Relaxed structures from a DFT study of the reaction Si-O + H2 → Si-H + H-O of one molecule with one Si-O bond in porous organosilicate glass (SiCOH) with two methyl groups to three Si (modelled as Si27C18O45H54)

They can include metastable forms, forms that only their symmetry keeps from distorting, and reference structures, such as a clean host or a free molecule. Many lattices were held, and may come from another functional. Learned potentials proposed many of the starting structures, and made any amorphous part.

A cell of the film after the gas was taken out (18 C, 54 H, 45 O and 27 Si atoms), relaxed in r2SCAN+rVV10:
144
Lattice="13.1147 -0.3886 -0.0922 -0.3884 13.3201 0.3641 -0.1153 0.3827 12.5071" pbc="T T T"
C 11.53 3.187 0.043
O 3.113 0.993 0.217
C 10.515 10.337 0.396
O 9.457 13.003 0.37
H 11.451 9.773 0.485
Si 10.833 12.151 0.486
O 0.79 5.039 0.703
Si 2.037 11.026 0.729
Si 7.97 13.03 1.024
O 8.028 1.225 1.15
H 11.447 2.838 1.078
Si 2.228 5.621 1.187
H 9.851 10.02 1.208
O 1.661 9.586 1.331
H 7.983 4.286 1.528
H 6.307 3.714 1.615
Si 3.123 0.329 1.682
H 3.383 3.538 1.756
O 1.919 7.019 1.936
O 2.479 12.049 1.908
O 11.581 12.527 1.889
C 7.26 3.753 2.153
O 4.567 0.574 2.349
C 3.096 4.444 2.301
H 4.47 8.697 2.329
O 7.981 12.038 2.319
Si 7.856 2.059 2.534
Si 2.047 8.519 2.496
H 6.755 9.258 2.492
O 1.993 1.029 2.599
H 4.006 4.888 2.719
H 2.444 4.139 3.126
H 7.109 4.334 3.069
C 3.742 8.841 3.134
O 12.651 10.546 3.244
O 9.277 2.086 3.321
C 7.194 9.567 3.444
Si 11.842 11.949 3.37
O 6.802 1.278 3.511
H 8.222 9.186 3.481
H 3.852 9.867 3.504
Si 5.581 0.226 3.559
Si 7.233 11.395 3.614
O 0.917 8.687 3.656
O 5.73 12.028 3.719
H 4.003 8.154 3.947
Si 1.237 1.067 4.024
H 11.256 6.302 4.047
O 10.465 11.673 4.154
H 6.628 9.095 4.251
O -0.423 13.396 4.338
O 0.711 2.559 4.362
Si 0.225 9.937 4.407
Si 9.857 1.989 4.839
O 11.297 2.734 4.83
H 9.839 7.02 4.841
O 4.854 0.374 4.986
H 2.716 6.131 5.014
C 10.791 6.509 5.016
O 8.015 11.82 4.976
O 2.233 0.611 5.203
O 1.354 10.782 5.207
O 10.091 0.439 5.261
O 12.228 8.961 5.326
Si 12.8 2.713 5.432
Si 9.547 12.16 5.411
H 10.587 5.545 5.493
H 8.536 3.842 5.771
O 0.069 4.644 5.835
Si 3.59 0.208 5.988
H 7.743 2.281 6.043
C 8.71 2.794 6.035
H 3.023 4.691 5.987
C 2.666 5.726 6.031
Si 11.902 7.541 6.053
H 2.429 8.385 6.337
O 0.216 7.19 6.438
Si 0.93 5.744 6.648
H 3.349 6.295 6.667
H 3.947 9.233 6.671
Si 2.018 10.75 6.692
H 12.727 0.629 6.761
O 3.081 11.971 6.801
H 9.909 10.207 6.852
C 12.925 1.687 6.96
C 2.895 9.15 6.961
C 10.017 11.291 6.958
H 9.117 2.767 7.051
H 3.836 2.321 7.23
H 11.065 11.491 7.206
C 3.826 1.255 7.477
H 0.809 2.152 7.497
O 11.196 7.895 7.474
H 12.207 2.027 7.715
O 0.792 10.984 7.744
H 9.4 11.624 7.799
H 4.776 1.018 7.968
H 2.84 8.807 7.999
H 3.021 1.079 8.198
O 0.901 5.397 8.242
H 4.729 10.152 8.924
H 4.7 7.225 9.12
Si 11.533 7.942 9.065
Si 0.472 10.755 9.309
O 12.494 9.205 9.399
O 12.309 6.573 9.465
H 4.396 5.545 9.582
H 4.606 11.789 9.572
H 2.598 3.531 9.666
Si 0.517 6.05 9.675
H 9.311 7.222 9.788
H 9.432 8.989 9.755
C 4.673 10.732 9.848
O -0.118 12.126 9.939
C 4.558 6.553 9.974
C 9.967 8.07 10.012
H 3.992 2.522 10.107
O 1.844 10.353 10.051
O 1.744 6.974 10.187
H 5.608 10.586 10.398
C 3.156 3.104 10.506
H 5.488 6.549 10.551
O 1.352 0.905 10.701
O 0.217 4.832 10.681
Si 3.234 10.234 10.875
Si 3.144 7.13 11.005
H 6.984 0.212 11.064
H 3.569 3.926 11.1
H 10.16 8.077 11.089
Si 0.002 12.952 11.324
O 3.366 8.697 11.383
Si 2.077 2.078 11.575
O 11.66 13.025 11.752
H 10.997 2.791 11.903
H 6.84 11.858 11.946
H 9.927 10.453 11.953
Si 0.048 4.3 12.215
O 3.142 11.218 12.178
O 0.939 2.944 12.333
C 6.605 12.868 12.298
H 10.802 4.471 12.445
O 3.055 6.279 12.385
O 0.626 11.994 12.475
H 5.595 12.85 12.722

A cell of the film with the gas or its products, at a minimum along the reaction's path (18 C, 56 H, 45 O and 27 Si atoms), relaxed in r2SCAN+rVV10:
146
Lattice="13.2797 -0.2623 0.3669 -0.2554 13.3476 0.0317 0.3638 0.0324 12.6453" pbc="T T T"
Si 6.662 3.269 0.264
O 10.165 1.553 0.406
O 3.371 0.468 0.518
O 8.256 3.357 0.494
O 4.201 6.5 0.59
O 5.018 8.986 0.592
Si 3.71 8.035 0.684
O 6.701 10.979 0.65
Si 11.981 4.668 0.958
Si 12.082 12.321 1.017
O 11.646 8.337 1.131
Si 7.429 12.351 1.054
Si 9.539 2.756 1.274
H 1.362 2.522 1.382
O 6.58 0.062 1.549
O 10.645 3.901 1.475
O 5.965 2.615 1.569
H 12.527 1.297 1.7
H 0.604 6.005 1.699
O 12.026 10.88 1.746
H 2.907 3.278 1.779
O 0.549 9.302 2.021
Si 3.043 0.865 2.058
C 2.203 2.495 2.082
O 2.938 8.23 2.078
C 12.366 0.341 2.207
Si 12.258 9.362 2.217
O 8.509 12.062 2.22
C 12.974 5.231 2.399
Si 5.968 1.26 2.45
H 7.147 5.463 2.643
H 11.403 0.399 2.724
O 9.109 2.194 2.72
H -0.005 4.651 2.662
O 1.923 13.045 2.808
H 13.157 0.189 2.944
O 4.458 0.925 2.882
H 7.794 5.371 2.998
H 12.393 5.931 3.01
Si 1.859 9.07 2.953
H 1.832 2.739 3.082
O 2.524 10.512 3.31
O 11.503 9.119 3.627
O 6.838 1.448 3.8
Si 8.566 11.959 3.848
Si 2.042 11.913 3.975
Si 8.443 1.607 4.078
H 6.139 11.757 4.111
H 1.03 7.158 4.25
H 6.91 10.172 4.166
O 9.859 11.088 4.248
O 9.045 0.126 4.386
C 1.44 8.144 4.485
C 7.01 11.213 4.491
O 0.539 11.702 4.555
H 11.662 -0.015 4.849
H 8.849 8.166 4.849
Si 10.67 9.809 4.84
H 4.236 12.403 4.966
H 2.328 8.003 5.111
H 0.693 8.693 5.069
H 8.318 3.71 5.316
C 3.202 12.406 5.315
C 8.752 2.722 5.497
H 3.239 0.066 5.65
C 9.548 8.563 5.591
H 6.968 11.238 5.585
H 9.826 2.846 5.661
C 12.086 -0.101 5.85
H 12.766 0.744 6.009
H 10.125 7.723 5.991
O 11.693 10.373 5.973
Si 12.709 11.641 6.089
H 3.114 11.711 6.157
H 8.312 2.317 6.413
H 8.97 8.996 6.413
H 11.267 -0.013 6.569
O 0.166 11.836 7.177
H 1.845 1.303 7.356
H 10.235 1.905 7.937
H 11.734 2.84 7.854
H 3.014 3.848 8.015
H 2.95 0.136 8.112
C 1.992 0.652 8.226
H 6.216 0.746 8.267
C 10.99 2.421 8.538
H 4.459 4.751 8.475
Si 0.334 12.824 8.458
H 7.018 2.299 8.562
H 0.354 4.686 8.615
C 3.443 4.493 8.79
H 2.857 5.415 8.82
H 1.19 8.967 8.886
O 12.475 0.036 8.954
C 6.773 1.328 9.007
H 2.065 1.281 9.118
H 10.492 3.249 9.054
H 2.409 7.704 9.141
H 7.714 0.81 9.223
H 2.878 9.41 9.156
C 2.092 8.705 9.45
Si 11.732 1.242 9.738
O 0.557 11.893 9.77
H 6.232 5.936 9.867
C 13.319 4.667 10.002
H 12.25 4.904 9.981
H 0.565 5.836 9.952
H 11.412 7.633 10.118
H 5.023 7.193 10.185
H 5.305 9.785 10.188
O 4.397 2.305 10.29
H 6.348 11.217 10.297
Si 3.451 3.617 10.416
O 10.524 0.598 10.623
Si 5.815 1.557 10.557
C 5.815 6.59 10.64
H 7.026 9.607 10.575
O 12.816 1.951 10.725
C 6.143 10.233 10.732
O 1.95 3.147 10.821
Si 0.37 3.538 10.804
H 11.55 9.243 10.846
H 6.612 7.265 10.966
C 11.269 8.202 11.042
O 2.763 12.457 11.067
O 5.459 0.106 11.204
Si 1.272 11.839 11.215
H 10.204 8.186 11.293
Si 1.776 8.794 11.263
O 6.718 2.42 11.594
O 4.035 4.562 11.601
O 0.585 7.778 11.696
O 1.324 10.296 11.687
Si 5.196 5.601 12.067
O 3.126 8.393 12.058
Si 3.98 12.807 12.076
Si 10.326 0.237 12.183
O 0.481 12.683 12.335
Si 12.268 7.512 12.422
O 8.568 13.008 12.421
Si 5.763 10.423 12.524
O 13.209 3.674 12.682
O 6.442 4.786 12.717
O 11.863 5.962 12.693
O 11.146 12.481 12.683
O 4.505 11.437 12.752

A cell of the film with the gas or its products, at a minimum along the reaction's path (18 C, 56 H, 45 O and 27 Si atoms), relaxed in r2SCAN+rVV10:
146
Lattice="13.2797 -0.2623 0.3669 -0.2554 13.3476 0.0317 0.3638 0.0324 12.6453" pbc="T T T"
Si 6.853 3.166 0.22
O 4.128 4.554 0.439
O 3.463 7.104 0.362
Si 3.39 8.722 0.377
O 11.217 12.133 0.409
H 6.806 4.603 0.487
O 6.714 10.816 0.465
H 1.739 1.497 0.648
O 3.57 12.567 0.644
O 10.399 1.133 0.744
H 3.274 2.342 0.864
Si 11.902 4.843 0.95
O 10.7 3.757 1.029
Si 7.637 11.997 1.036
Si 9.702 2.521 1.17
O 6.996 -0.068 1.418
C 2.55 1.685 1.355
O 6.073 2.384 1.415
H 4.409 4.648 1.355
Si 12.545 12.188 1.364
O 11.619 8.488 1.462
Si 3.375 0.133 1.886
H 12.849 1.217 1.925
O 3.232 9.212 1.908
H 2.136 2.23 2.21
H 0.148 6.17 2.163
O 12.647 10.809 2.206
Si 6.202 1.032 2.3
O 0.665 8.804 2.292
O 8.436 11.45 2.327
C 12.736 0.277 2.472
C 12.603 5.192 2.611
Si 12.493 9.248 2.576
O 4.744 0.506 2.714
O 9.239 2.431 2.72
H 0.231 0.472 2.872
O 2.221 12.574 2.907
H 11.758 0.296 2.96
H 12.986 4.277 3.075
Si 2.097 8.946 3.054
H 11.849 5.627 3.275
H 2.477 6.544 3.294
O 7.023 1.341 3.661
O 9.325 0.08 3.926
Si 8.624 1.547 3.936
Si 8.734 11.833 3.881
C 2.466 7.399 3.978
O 11.776 9.092 4.016
O 2.053 10.203 4.071
O 10.058 11.043 4.344
Si 2.088 11.805 4.333
H 3.442 7.454 4.469
H 1.707 7.211 4.745
H 6.441 12.074 4.677
H 6.964 10.386 4.796
C 7.282 11.424 4.936
H 11.468 0.082 5.013
O 0.68 12.276 4.974
Si 10.899 9.891 5.124
H 4.407 11.733 5.075
H 9.163 8.165 5.305
C 8.878 2.391 5.543
H 8.436 3.392 5.538
C 3.49 12.181 5.463
H 3.661 13.256 5.569
H 9.943 2.484 5.772
C 11.904 0.129 6.01
C 9.8 8.711 6.007
H 7.5 11.575 5.998
H 12.481 1.056 6.094
O 11.881 10.617 6.195
H 8.408 1.818 6.349
Si 12.707 12.007 6.37
H 3.302 11.757 6.456
H 10.395 7.98 6.563
H 11.09 0.185 6.739
H 9.156 9.23 6.723
H 2.015 1.45 6.895
H 2.939 4.022 7.509
O -0.012 12.313 7.537
H 2.952 0.34 7.909
C 2.121 1.054 7.911
H 4.007 5.357 7.965
H 2.253 5.563 8.044
C 3.067 4.851 8.211
H 5.552 1.092 8.253
H 6.777 2.361 8.426
Si 0.588 0.218 8.489
H 9.605 1.747 8.639
H 2.379 1.872 8.586
H 10.525 3.258 8.664
H 1.231 8.425 8.677
O 12.589 0.969 8.866
C 6.278 1.535 8.943
H 12.935 4.701 8.871
H 2.789 9.15 9.091
H 7.032 0.776 9.178
C 10.188 2.418 9.279
C 2.005 8.475 9.45
H 0.178 6.225 9.64
H 2.443 7.482 9.578
H 6.57 9.538 9.588
C 12.868 5.047 9.909
Si 11.6 1.514 10.036
Si 3.096 4.253 9.955
O 0.502 13.064 10.049
H 9.517 2.803 10.056
O 4.304 3.193 10.139
H 11.824 5.307 10.115
H 7.943 10.497 10.168
O 1.687 3.541 10.352
Si 5.464 2.122 10.484
C 7.191 9.758 10.463
H 5.799 7.157 10.566
H 10.506 8.024 10.675
H 6.433 5.517 10.792
H 7.714 8.844 10.75
O 0.733 10.609 10.848
O 11.037 0.259 10.912
O 2.845 12.246 10.897
O 12.466 2.46 11.033
O 3.331 5.519 10.954
Si 1.326 9.105 11.038
Si 13.451 3.75 11.089
Si 1.242 12.118 11.113
O 4.79 0.891 11.293
C 5.99 6.375 11.308
O 5.387 11.747 11.269
O 6.585 2.837 11.425
H 10.884 9.593 11.416
C 10.638 8.547 11.628
Si 4.169 12.717 11.698
Si 6.166 10.43 11.831
O 13.415 7.887 11.948
H 6.724 6.765 12.019
Si 4.4 5.904 12.118
H 9.685 8.53 12.166
O 2.495 9.243 12.153
Si 10.742 -0.148 12.442
O 5.107 9.333 12.372
O 9.032 12.488 12.522
O 13.433 4.291 12.621
O 0.904 12.582 12.625
Si 11.95 7.783 12.659
O 8.781 2.757 12.849
O 11.632 6.209 12.907

A cell of the film after the reaction (18 C, 56 H, 45 O and 27 Si atoms), relaxed in r2SCAN+rVV10:
146
Lattice="13.2797 -0.2623 0.3669 -0.2554 13.3476 0.0317 0.3638 0.0324 12.6453" pbc="T T T"
Si 6.845 3.177 0.222
O 3.478 7.09 0.348
O 4.166 4.546 0.4
Si 3.401 8.709 0.369
O 11.208 12.122 0.43
H 6.82 4.616 0.476
O 6.68 10.826 0.49
O 3.566 12.585 0.643
H 1.728 1.511 0.652
O 10.386 1.125 0.76
H 3.266 2.353 0.857
Si 11.902 4.83 0.942
O 10.693 3.752 1.011
Si 7.609 12.001 1.063
Si 9.692 2.519 1.172
H 4.313 4.654 1.345
O 6.982 -0.046 1.414
C 2.543 1.7 1.355
O 6.064 2.407 1.426
O 11.648 8.487 1.444
Si 12.547 12.185 1.369
Si 3.371 0.149 1.885
H 12.849 1.215 1.921
O 3.251 9.193 1.903
H 2.134 2.247 2.212
H 0.148 6.145 2.165
O 12.664 10.807 2.21
Si 6.195 1.051 2.304
O 0.68 8.801 2.301
O 8.372 11.451 2.374
C 12.739 0.277 2.472
C 12.602 5.167 2.606
Si 12.508 9.244 2.57
O 4.736 0.525 2.719
O 9.236 2.45 2.725
H 0.233 0.476 2.872
O 2.217 12.587 2.904
H 11.759 0.296 2.958
H 12.985 4.248 3.063
Si 2.117 8.945 3.054
H 11.847 5.596 3.273
H 2.518 6.546 3.316
O 7.022 1.349 3.665
O 9.332 0.096 3.922
Si 8.623 1.56 3.938
Si 8.734 11.85 3.909
C 2.483 7.407 3.993
O 11.771 9.082 3.999
O 2.083 10.209 4.061
O 10.074 11.056 4.323
Si 2.095 11.811 4.327
H 3.448 7.477 4.505
H 1.712 7.217 4.745
H 6.481 12.113 4.811
H 7.005 10.425 4.939
H 11.482 0.075 4.997
C 7.333 11.464 5.038
O 0.679 12.261 4.969
Si 10.896 9.888 5.103
H 4.415 11.774 5.068
H 9.099 8.224 5.268
C 8.877 2.4 5.547
H 8.435 3.401 5.544
C 3.49 12.204 5.46
H 3.641 13.281 5.573
H 9.943 2.494 5.774
C 11.899 0.109 6.003
C 9.777 8.716 5.972
H 12.468 1.038 6.112
H 7.607 11.638 6.085
O 11.88 10.598 6.181
H 8.41 1.826 6.354
H 3.31 11.769 6.449
Si 12.704 11.989 6.362
H 10.359 7.94 6.478
H 11.07 0.15 6.716
H 9.176 9.229 6.729
H 1.967 1.465 6.892
H 2.927 4.01 7.495
O -0.019 12.293 7.53
H 2.926 0.365 7.895
C 2.083 1.063 7.904
H 3.982 5.358 7.946
H 2.226 5.546 8.03
H 5.564 1.104 8.244
C 3.048 4.842 8.195
H 6.803 2.358 8.436
Si 0.566 0.2 8.484
H 2.328 1.881 8.584
H 9.581 1.742 8.666
H 10.514 3.245 8.69
H 1.261 8.426 8.67
O 12.551 0.931 8.867
C 6.288 1.535 8.944
H 12.922 4.674 8.866
H 2.816 9.155 9.096
H 7.03 0.767 9.184
C 10.173 2.406 9.304
C 2.03 8.476 9.447
H 0.176 6.198 9.633
H 2.47 7.482 9.574
H 6.635 9.588 9.586
Si 3.089 4.248 9.94
C 12.862 5.021 9.904
Si 11.583 1.49 10.049
O 0.493 13.045 10.042
H 9.51 2.795 10.086
O 4.309 3.202 10.122
H 11.82 5.286 10.116
H 7.984 10.543 10.229
O 1.688 3.525 10.347
Si 5.462 2.126 10.479
H 5.788 7.163 10.525
C 7.226 9.794 10.484
H 6.397 5.507 10.709
H 10.531 8.026 10.659
H 7.746 8.877 10.769
O 11.018 0.241 10.933
O 3.318 5.519 10.935
O 0.733 10.594 10.853
O 2.838 12.241 10.897
O 12.473 2.43 11.031
Si 1.339 9.094 11.034
Si 13.45 3.726 11.084
Si 1.237 12.107 11.11
C 5.981 6.364 11.249
O 4.775 0.895 11.277
O 5.378 11.748 11.269
O 6.576 2.836 11.431
H 10.922 9.589 11.404
C 10.665 8.545 11.613
Si 4.161 12.722 11.694
Si 6.163 10.438 11.835
O 13.435 7.861 11.932
H 6.738 6.725 11.95
Si 4.405 5.9 12.086
H 9.711 8.538 12.149
O 2.498 9.234 12.159
O 5.111 9.321 12.349
Si 10.729 -0.162 12.466
O 13.431 4.27 12.615
Si 11.97 7.772 12.646
O 9.024 12.467 12.557
O 0.895 12.582 12.618
O 8.769 2.747 12.853
O 11.642 6.202 12.903

A cell of the film after the gas was taken out (18 C, 54 H, 45 O and 27 Si atoms), relaxed in r2SCAN+rVV10:
144
Lattice="13.2797 -0.2623 0.3669 -0.2554 13.3476 0.0317 0.3638 0.0324 12.6453" pbc="T T T"
Si 6.66 3.274 0.268
O 10.141 1.562 0.39
O 3.366 0.465 0.512
O 8.251 3.389 0.515
O 4.189 6.501 0.591
O 5.015 8.986 0.612
Si 3.704 8.037 0.687
O 6.707 10.972 0.666
Si 11.992 4.659 0.955
Si 12.082 12.33 1.012
O 11.656 8.337 1.137
Si 7.433 12.349 1.058
Si 9.536 2.764 1.274
H 1.355 2.51 1.389
O 6.58 0.063 1.538
O 10.656 3.895 1.474
O 5.96 2.615 1.569
H 12.522 1.307 1.692
H 0.633 5.972 1.686
O 12.015 10.888 1.737
H 2.902 3.266 1.771
O 0.547 9.329 2.034
Si 3.041 0.855 2.054
C 2.2 2.484 2.082
O 2.921 8.227 2.074
C 12.362 0.351 2.201
Si 12.255 9.374 2.219
O 8.512 12.074 2.229
Si 5.967 1.256 2.444
C 12.998 5.209 2.391
H 11.397 0.408 2.715
O 9.111 2.195 2.719
H 0.013 4.624 2.652
O 1.925 13.03 2.802
H 13.152 0.204 2.941
O 4.458 0.916 2.875
H 12.43 5.915 3.007
Si 1.854 9.071 2.96
H 1.837 2.733 3.084
O 2.537 10.503 3.33
O 11.491 9.132 3.624
O 6.838 1.442 3.793
Si 8.566 11.973 3.858
Si 2.047 11.909 3.979
Si 8.44 1.614 4.077
H 6.139 11.788 4.135
H 1.025 7.145 4.236
H 6.898 10.196 4.164
O 9.856 11.099 4.264
O 9.05 0.139 4.397
C 1.428 8.132 4.483
C 7.008 11.232 4.502
O 0.544 11.695 4.555
H 11.671 -0.023 4.846
Si 10.666 9.816 4.845
H 8.853 8.164 4.853
H 4.234 12.433 4.971
H 2.312 7.99 5.113
H 0.675 8.672 5.066
H 8.306 3.734 5.282
C 3.199 12.424 5.318
C 8.73 2.746 5.487
H 3.221 0.083 5.645
C 9.545 8.569 5.597
H 6.973 11.242 5.596
H 9.801 2.867 5.673
C 12.095 -0.104 5.847
H 12.777 0.741 6
H 10.123 7.736 6.007
O 11.697 10.371 5.977
Si 12.716 11.637 6.091
H 3.12 11.734 6.165
H 8.268 2.357 6.399
H 8.96 9.005 6.412
H 11.278 -0.012 6.566
O 0.174 11.832 7.178
H 1.865 1.294 7.362
H 11.717 2.841 7.843
H 10.239 1.873 7.905
H 3.013 3.86 8.013
H 2.952 0.12 8.13
C 1.998 0.645 8.235
H 6.218 0.757 8.268
C 10.975 2.404 8.517
H 4.469 4.742 8.48
Si 0.335 12.821 8.46
H 7.034 2.301 8.572
H 0.359 4.688 8.604
C 3.45 4.494 8.792
H 2.875 5.424 8.828
H 1.183 8.981 8.887
O 12.473 0.027 8.95
C 6.782 1.33 9.01
H 10.452 3.218 9.029
H 2.069 1.275 9.127
H 2.399 7.714 9.133
H 7.719 0.803 9.222
H 2.872 9.419 9.153
C 2.085 8.714 9.447
Si 11.724 1.235 9.724
O 0.557 11.89 9.773
H 0.593 5.829 9.945
H 6.257 5.932 9.888
C 13.332 4.669 9.994
H 12.267 4.921 9.979
H 11.434 7.634 10.122
H 5.001 7.158 10.153
H 5.306 9.77 10.209
O 4.411 2.312 10.3
H 6.359 11.196 10.305
Si 3.449 3.613 10.415
O 10.516 0.596 10.613
Si 5.827 1.556 10.562
C 5.797 6.584 10.639
H 7.026 9.583 10.594
O 12.806 1.954 10.706
C 6.148 10.217 10.747
O 1.948 3.128 10.804
Si 0.37 3.532 10.79
H 11.559 9.242 10.856
H 6.564 7.286 10.978
C 11.283 8.199 11.047
O 2.769 12.446 11.065
O 5.462 0.104 11.202
Si 1.274 11.838 11.218
H 10.216 8.176 11.291
Si 1.778 8.797 11.263
O 6.739 2.41 11.601
O 4.009 4.563 11.608
O 0.596 7.775 11.704
O 1.32 10.297 11.693
Si 5.176 5.598 12.067
O 3.135 8.404 12.051
Si 3.984 12.804 12.075
Si 10.319 0.24 12.174
O 0.486 12.688 12.336
Si 12.279 7.51 12.429
O 8.57 12.993 12.418
Si 5.768 10.419 12.539
O 13.211 3.666 12.669
O 6.423 4.781 12.709
O 11.873 5.96 12.7
O 11.151 12.496 12.674
O 4.513 11.439 12.757

A cell of the film with the gas or its products, at a minimum along the reaction's path (18 C, 56 H, 45 O and 27 Si atoms), relaxed in r2SCAN+rVV10:
146
Lattice="12.8993 0.5674 -0.1927 0.5635 13.8189 0.6323 -0.2116 0.6282 13.1266" pbc="T T T"
H 8.357 2.661 0.261
O 0.835 2.863 0.426
H 3.896 0.455 0.613
O 10.186 6.672 0.592
O 1.071 12.304 0.808
C 7.689 2.05 0.877
H 6.708 2.53 0.917
Si 8.187 14.147 0.883
O 7.087 10.657 1.098
O 9.645 13.439 1.069
O 1.982 6.065 1.273
O 0.807 0.595 1.745
O 11.013 11.302 1.723
O 7.087 13.26 1.695
Si 0.513 2.172 1.841
H 4.333 11.77 1.807
H 8.102 2.041 1.892
O 12.423 6.633 1.996
O 11.864 3.029 2.056
Si 10.796 6.598 2.1
Si 6.743 11.759 2.241
Si 10.646 12.825 2.176
O 12.007 13.683 2.228
H 0.975 8.812 2.321
Si 0.721 12.924 2.269
Si 1.068 6.395 2.579
O 10.384 5.145 2.734
C 4.968 11.659 2.692
H 10.507 8.929 2.825
O 1.472 2.815 2.982
H 9.042 7.98 3.112
C 10.136 7.952 3.149
C 1.27 8.132 3.127
H 4.744 10.691 3.151
Si 11.194 3.867 3.284
H 2.307 8.346 3.402
H 2.413 11.572 3.428
H 4.709 12.444 3.409
O 7.697 11.447 3.527
H 0.796 10.88 3.588
C 1.361 11.818 3.584
O 9.949 12.837 3.633
H 7.281 2.928 3.791
O 1.528 5.37 3.764
H 0.639 8.343 3.997
H 5.665 2.27 4.102
O 10.183 2.921 4.104
Si 1.136 3.863 4.186
H 10.434 7.8 4.192
O 12.423 4.338 4.256
Si 8.675 12.29 4.515
H 12.552 1.072 4.628
C 6.624 2.524 4.566
H 1.256 12.276 4.572
H 2.28 0.484 4.844
H 11.808 13.734 4.928
O 7.828 13.562 5.075
H 6.441 3.321 5.294
Si 7.374 1.06 5.393
Si 10.388 1.928 5.394
O 1.945 3.458 5.505
H 9.802 10.349 5.504
H 3.834 0.89 5.591
O 8.949 1.28 5.73
C 12.199 14.444 5.661
C 2.77 0.727 5.793
C 9.298 11.242 5.887
H 8.481 10.923 6.541
H 10.014 11.805 6.495
Si 2.029 2.219 6.571
H 12.477 13.902 6.57
O 10.834 2.831 6.665
O 6.618 0.78 6.808
H 12.397 5.457 6.753
O 0.526 1.892 7.093
H 3.251 13.678 7.088
Si 12.129 3.174 7.582
C 12.352 4.993 7.743
O 2.91 2.769 7.803
H 8.144 3.309 8.045
Si 6.666 1.352 8.334
H 11.522 5.448 8.294
H 9.073 1.87 8.461
H 0.375 4.662 8.474
H 11.864 12.36 8.51
O 5.332 2.222 8.641
C 8.139 2.401 8.657
O 11.867 2.46 9.024
Si 3.822 2.57 9.121
H 10.256 12.364 9.265
C 11.293 12.693 9.383
H 11.31 13.788 9.397
H 4.27 4.941 9.552
H 8.13 2.702 9.708
O 7.236 13.868 9.948
O 3.235 1.315 9.982
C 3.762 4.132 10.088
H 2.721 4.431 10.244
H 9.526 5.892 10.234
Si 12.09 2.648 10.614
O 12.292 10.402 10.793
Si 12.032 12.016 10.917
O -0.026 3.505 11.016
H 6.645 4.287 11.037
H 8.452 7.091 10.972
H 4.227 4.034 11.071
H 9.82 3.394 11.216
C 9.151 6.279 11.187
H 3.632 7.298 11.167
H 7.367 9.162 11.155
H 6.677 3.61 11.344
O 0.16 0.921 11.379
H 9.988 1.634 11.358
O 0.559 12.156 11.438
C 10.494 2.591 11.53
Si 6.973 13.525 11.496
O 11.334 8.066 11.557
H 8.594 5.479 11.682
O 7.046 0.897 11.787
O 7.671 12.114 11.83
O 5.395 13.401 11.821
H 5.83 9.575 11.922
Si 12.321 9.28 11.963
Si 4.045 14.294 11.987
O 1.212 5.579 12.053
C 6.89 9.389 12.113
O 11.033 12.232 12.205
O 2.838 13.222 12.194
Si 0.121 4.426 12.335
Si 10.528 6.835 12.262
C 3.569 7.169 12.252
O 0.921 8.183 12.391
Si 1.239 13.264 12.393
O 11.581 5.619 12.516
H 4.203 6.322 12.531
H 10.657 2.686 12.61
H 4.49 2.262 12.701
H 3.974 8.067 12.727
C 3.604 1.623 12.792
H 2.724 2.273 12.84
Si 1.84 6.896 12.788
H 6.978 8.51 12.76
Si 7.668 10.865 12.872
O 9.223 10.557 13.235
O 11.781 9.986 13.34
Si 10.691 11.194 13.411
